Relaxed structures from a DFT study of SiBrCl3 adsorbed on Si/Ti-terminated C54-TiSi2(131) (axes a < b < c)

They can include metastable forms and reference structures, such as a clean host or a free molecule. Learned potentials proposed many of the starting structures, and made any amorphous part.

A slab (BrCl3Si49Ti24), relaxed in rev-vdW-DF2 with the first 36 atoms held:
77
Lattice="11.2998 0 0 -0.3276 9.7828 0 0 0 27.5" pbc="T T F"
Ti 2.534 0.134 6.02
Si -0.004 1.211 6
Si 8.731 2.317 6.04
Ti 6.192 3.394 6.02
Si 3.653 4.472 6
Si 1.088 5.578 6.04
Ti 9.849 6.655 6.02
Si 7.311 7.733 6
Si 4.746 8.839 6.04
Si 6.667 0.95 6.575
Si 4.103 2.057 6.615
Ti 1.564 3.134 6.595
Si 10.325 4.211 6.575
Si 7.76 5.317 6.615
Ti 5.221 6.395 6.595
Si 2.682 7.472 6.575
Si 0.117 8.578 6.615
Ti 8.879 9.656 6.595
Si 4.083 0.167 8.302
Si 1.518 1.274 8.342
Ti 10.279 2.351 8.322
Si 7.74 3.428 8.302
Si 5.175 4.535 8.342
Ti 2.636 5.612 8.322
Si 0.098 6.689 8.302
Si 8.832 7.796 8.342
Ti 6.294 8.873 8.322
Si 8.189 1.013 8.918
Ti 5.651 2.09 8.898
Si 3.112 3.168 8.878
Si 0.547 4.274 8.918
Ti 9.308 5.351 8.898
Si 6.769 6.428 8.878
Si 4.204 7.535 8.918
Ti 1.666 8.612 8.898
Si 10.427 9.69 8.878
Si 0.514 2.387 10.629
Si 4.171 5.653 10.628
Si 7.838 8.908 10.622
Si 5.609 0.248 10.669
Ti 3.047 1.325 10.673
Si 9.256 3.524 10.688
Ti 6.703 4.595 10.679
Si 1.616 6.787 10.691
Ti 10.362 7.853 10.689
Ti 9.73 1.041 11.206
Si 7.226 2.156 11.192
Ti 2.082 4.305 11.196
Si 10.885 5.408 11.18
Ti 5.757 7.556 11.191
Si 3.245 8.668 11.191
Si 0.958 0.001 11.296
Si 4.612 3.258 11.28
Si 8.271 6.515 11.279
Si 4.689 1.269 12.841
Ti 7.141 0.272 12.876
Ti 10.788 3.55 12.893
Si 8.321 4.54 12.938
Ti 3.15 6.808 12.9
Si 0.708 7.824 12.937
Si 1.979 2.469 12.958
Si 5.636 5.737 12.974
Si 9.298 8.993 12.976
Si 3.611 4.314 13.429
Ti 9.872 6.522 13.444
Ti 2.578 0.027 13.5
Si 11.247 1.063 13.489
Si 8.738 2.116 13.512
Ti 6.175 3.248 13.501
Si 1.103 5.382 13.516
Si 7.285 7.57 13.49
Si 4.804 8.595 13.497
Cl 3.079 0.293 16.079
Br 5.894 2.568 16.183
Cl 2.476 3.56 16.76
Si 3.814 2.055 16.98
Cl 4.078 1.573 18.947

A slab (BrCl3Si49Ti24), relaxed in rev-vdW-DF2 with the first 36 atoms held:
77
Lattice="11.2998 0 0 -0.3276 9.7828 0 0 0 27.5" pbc="T T F"
Ti 2.534 0.134 6.02
Si -0.004 1.211 6
Si 8.731 2.317 6.04
Ti 6.192 3.394 6.02
Si 3.653 4.472 6
Si 1.088 5.578 6.04
Ti 9.849 6.655 6.02
Si 7.311 7.733 6
Si 4.746 8.839 6.04
Si 6.667 0.95 6.575
Si 4.103 2.057 6.615
Ti 1.564 3.134 6.595
Si 10.325 4.211 6.575
Si 7.76 5.317 6.615
Ti 5.221 6.395 6.595
Si 2.682 7.472 6.575
Si 0.117 8.578 6.615
Ti 8.879 9.656 6.595
Si 4.083 0.167 8.302
Si 1.518 1.274 8.342
Ti 10.279 2.351 8.322
Si 7.74 3.428 8.302
Si 5.175 4.535 8.342
Ti 2.636 5.612 8.322
Si 0.098 6.689 8.302
Si 8.832 7.796 8.342
Ti 6.294 8.873 8.322
Si 8.189 1.013 8.918
Ti 5.651 2.09 8.898
Si 3.112 3.168 8.878
Si 0.547 4.274 8.918
Ti 9.308 5.351 8.898
Si 6.769 6.428 8.878
Si 4.204 7.535 8.918
Ti 1.666 8.612 8.898
Si 10.427 9.69 8.878
Si 0.514 2.392 10.628
Si 4.181 5.647 10.625
Si 7.828 8.909 10.623
Si 5.597 0.262 10.686
Ti 3.045 1.334 10.684
Si 9.256 3.526 10.687
Ti 6.707 4.591 10.689
Si 1.623 6.773 10.677
Ti 10.365 7.852 10.673
Ti 9.723 1.049 11.169
Si 7.227 2.145 11.178
Ti 2.097 4.292 11.201
Si 10.887 5.411 11.189
Ti 5.751 7.561 11.214
Si 3.243 8.672 11.193
Si 4.613 3.258 11.287
Si 8.273 6.527 11.311
Si 0.629 9.782 11.276
Ti 7.125 0.28 12.888
Si 4.67 1.277 12.928
Ti 10.789 3.542 12.891
Si 8.351 4.554 12.921
Ti 3.153 6.793 12.885
Si 0.709 7.808 12.869
Si 9.273 9.008 12.931
Si 1.975 2.462 12.982
Si 5.635 5.729 12.982
Si 11.204 1.051 13.434
Ti 6.218 3.259 13.448
Si 8.76 2.09 13.519
Si 3.629 4.309 13.496
Si 1.112 5.352 13.48
Ti 9.891 6.554 13.505
Si 7.291 7.577 13.527
Si 4.761 8.62 13.509
Ti 2.203 9.772 13.499
Cl 2.05 0.003 16.083
Br 10.128 7.486 16.101
Cl 2.228 6.521 16.731
Si 0.894 8.034 16.939
Cl 0.601 8.508 18.904

A slab (BrCl3Si49Ti24), relaxed in rev-vdW-DF2 with the first 36 atoms held:
77
Lattice="11.2998 0 0 -0.3276 9.7828 0 0 0 27.5" pbc="T T F"
Ti 2.534 0.134 6.02
Si -0.004 1.211 6
Si 8.731 2.317 6.04
Ti 6.192 3.394 6.02
Si 3.653 4.472 6
Si 1.088 5.578 6.04
Ti 9.849 6.655 6.02
Si 7.311 7.733 6
Si 4.746 8.839 6.04
Si 6.667 0.95 6.575
Si 4.103 2.057 6.615
Ti 1.564 3.134 6.595
Si 10.325 4.211 6.575
Si 7.76 5.317 6.615
Ti 5.221 6.395 6.595
Si 2.682 7.472 6.575
Si 0.117 8.578 6.615
Ti 8.879 9.656 6.595
Si 4.083 0.167 8.302
Si 1.518 1.274 8.342
Ti 10.279 2.351 8.322
Si 7.74 3.428 8.302
Si 5.175 4.535 8.342
Ti 2.636 5.612 8.322
Si 0.098 6.689 8.302
Si 8.832 7.796 8.342
Ti 6.294 8.873 8.322
Si 8.189 1.013 8.918
Ti 5.651 2.09 8.898
Si 3.112 3.168 8.878
Si 0.547 4.274 8.918
Ti 9.308 5.351 8.898
Si 6.769 6.428 8.878
Si 4.204 7.535 8.918
Ti 1.666 8.612 8.898
Si 10.427 9.69 8.878
Si 0.513 2.393 10.628
Si 4.18 5.648 10.623
Si 7.828 8.909 10.629
Si 5.598 0.264 10.688
Ti 3.045 1.334 10.679
Si 9.257 3.526 10.691
Ti 6.704 4.592 10.691
Si 1.625 6.769 10.669
Ti 10.361 7.847 10.673
Ti 9.724 1.045 11.195
Si 7.227 2.147 11.18
Ti 2.1 4.294 11.192
Si 10.887 5.407 11.19
Ti 5.745 7.563 11.208
Si 3.24 8.678 11.193
Si 4.613 3.255 11.279
Si 8.272 6.524 11.297
Si 0.627 9.781 11.277
Si 0.705 7.792 12.835
Ti 7.129 0.288 12.895
Si 4.662 1.277 12.934
Ti 10.792 3.547 12.899
Si 8.351 4.564 12.939
Ti 3.155 6.794 12.878
Si 1.979 2.476 12.976
Si 5.639 5.733 12.978
Si 9.293 8.992 12.958
Si 11.253 1.055 13.422
Ti 6.214 3.261 13.443
Si 8.746 2.119 13.517
Si 3.629 4.31 13.49
Si 1.146 5.333 13.495
Ti 9.895 6.55 13.497
Si 7.265 7.584 13.493
Si 4.753 8.633 13.515
Ti 2.188 9.769 13.502
Cl 10.494 6.85 16.079
Cl 1.785 9.12 16.113
Cl 10.208 0.324 16.751
Si -0.07 8.615 16.949
Br 0.335 8.133 19.061

A slab (BrCl3Si49Ti24), relaxed in rev-vdW-DF2 with the first 36 atoms held:
77
Lattice="11.2998 0 0 -0.3276 9.7828 0 0 0 27.5" pbc="T T F"
Ti 2.534 0.134 6.02
Si -0.004 1.211 6
Si 8.731 2.317 6.04
Ti 6.192 3.394 6.02
Si 3.653 4.472 6
Si 1.088 5.578 6.04
Ti 9.849 6.655 6.02
Si 7.311 7.733 6
Si 4.746 8.839 6.04
Si 6.667 0.95 6.575
Si 4.103 2.057 6.615
Ti 1.564 3.134 6.595
Si 10.325 4.211 6.575
Si 7.76 5.317 6.615
Ti 5.221 6.395 6.595
Si 2.682 7.472 6.575
Si 0.117 8.578 6.615
Ti 8.879 9.656 6.595
Si 4.083 0.167 8.302
Si 1.518 1.274 8.342
Ti 10.279 2.351 8.322
Si 7.74 3.428 8.302
Si 5.175 4.535 8.342
Ti 2.636 5.612 8.322
Si 0.098 6.689 8.302
Si 8.832 7.796 8.342
Ti 6.294 8.873 8.322
Si 8.189 1.013 8.918
Ti 5.651 2.09 8.898
Si 3.112 3.168 8.878
Si 0.547 4.274 8.918
Ti 9.308 5.351 8.898
Si 6.769 6.428 8.878
Si 4.204 7.535 8.918
Ti 1.666 8.612 8.898
Si 10.427 9.69 8.878
Si 0.522 2.386 10.624
Si 4.17 5.649 10.624
Si 7.828 8.915 10.63
Si 5.599 0.266 10.687
Ti 3.049 1.331 10.69
Si 9.265 3.512 10.677
Ti 6.706 4.591 10.675
Si 1.613 6.785 10.687
Ti 10.359 7.857 10.689
Ti 9.739 1.03 11.204
Si 7.228 2.151 11.189
Ti 2.093 4.3 11.208
Si 10.887 5.411 11.188
Ti 5.737 7.57 11.168
Si 3.242 8.668 11.178
Si 4.615 3.266 11.307
Si 8.27 6.521 11.271
Si 0.628 9.78 11.29
Ti 7.131 0.283 12.892
Si 4.696 1.298 12.923
Ti 10.795 3.535 12.883
Si 8.352 4.548 12.865
Si 5.619 5.748 12.939
Ti 3.14 6.806 12.89
Si 0.688 7.8 12.931
Si 1.976 2.47 12.979
Si 9.293 8.984 12.993
Ti 2.563 0 13.448
Si 7.219 7.577 13.424
Si -0.027 1.054 13.503
Si 8.755 2.093 13.477
Ti 6.236 3.296 13.507
Si 3.623 4.317 13.512
Si 1.107 5.357 13.509
Ti 9.848 6.511 13.488
Si 4.776 8.615 13.518
Cl 6.543 4.17 16.038
Br 9.311 6.59 16.182
Cl 9.684 3.13 16.799
Si 8.368 4.661 16.969
Cl 7.893 5.028 18.919

A slab (BrCl3Si49Ti24), relaxed in rev-vdW-DF2 with the first 36 atoms held:
77
Lattice="11.2998 0 0 -0.3276 9.7828 0 0 0 27.5" pbc="T T F"
Ti 2.534 0.134 6.02
Si -0.004 1.211 6
Si 8.731 2.317 6.04
Ti 6.192 3.394 6.02
Si 3.653 4.472 6
Si 1.088 5.578 6.04
Ti 9.849 6.655 6.02
Si 7.311 7.733 6
Si 4.746 8.839 6.04
Si 6.667 0.95 6.575
Si 4.103 2.057 6.615
Ti 1.564 3.134 6.595
Si 10.325 4.211 6.575
Si 7.76 5.317 6.615
Ti 5.221 6.395 6.595
Si 2.682 7.472 6.575
Si 0.117 8.578 6.615
Ti 8.879 9.656 6.595
Si 4.083 0.167 8.302
Si 1.518 1.274 8.342
Ti 10.279 2.351 8.322
Si 7.74 3.428 8.302
Si 5.175 4.535 8.342
Ti 2.636 5.612 8.322
Si 0.098 6.689 8.302
Si 8.832 7.796 8.342
Ti 6.294 8.873 8.322
Si 8.189 1.013 8.918
Ti 5.651 2.09 8.898
Si 3.112 3.168 8.878
Si 0.547 4.274 8.918
Ti 9.308 5.351 8.898
Si 6.769 6.428 8.878
Si 4.204 7.535 8.918
Ti 1.666 8.612 8.898
Si 10.427 9.69 8.878
Si 0.513 2.387 10.629
Si 4.17 5.653 10.628
Si 7.838 8.909 10.623
Si 5.61 0.247 10.669
Ti 3.047 1.325 10.673
Si 9.256 3.524 10.688
Ti 6.702 4.595 10.68
Si 1.615 6.787 10.691
Ti 10.361 7.853 10.691
Ti 9.73 1.041 11.208
Si 7.226 2.156 11.193
Ti 2.082 4.305 11.194
Si 10.885 5.407 11.179
Ti 5.757 7.554 11.192
Si 3.245 8.667 11.189
Si 0.957 0.002 11.297
Si 4.612 3.258 11.277
Si 8.27 6.515 11.279
Si 4.69 1.27 12.836
Ti 7.14 0.273 12.878
Ti 10.786 3.549 12.894
Si 8.319 4.538 12.934
Ti 3.149 6.808 12.899
Si 0.708 7.824 12.937
Si 1.978 2.47 12.958
Si 5.637 5.737 12.977
Si 9.297 8.995 12.978
Si 3.611 4.315 13.421
Ti 9.872 6.522 13.443
Ti 2.58 0.028 13.496
Si 11.251 1.062 13.493
Si 8.738 2.111 13.515
Ti 6.173 3.247 13.502
Si 1.104 5.38 13.517
Si 7.286 7.571 13.49
Si 4.804 8.594 13.495
Cl 3.184 0.32 16.08
Cl 5.768 2.6 16.116
Cl 2.562 3.58 16.74
Si 3.912 2.09 16.947
Br 4.313 1.614 19.061
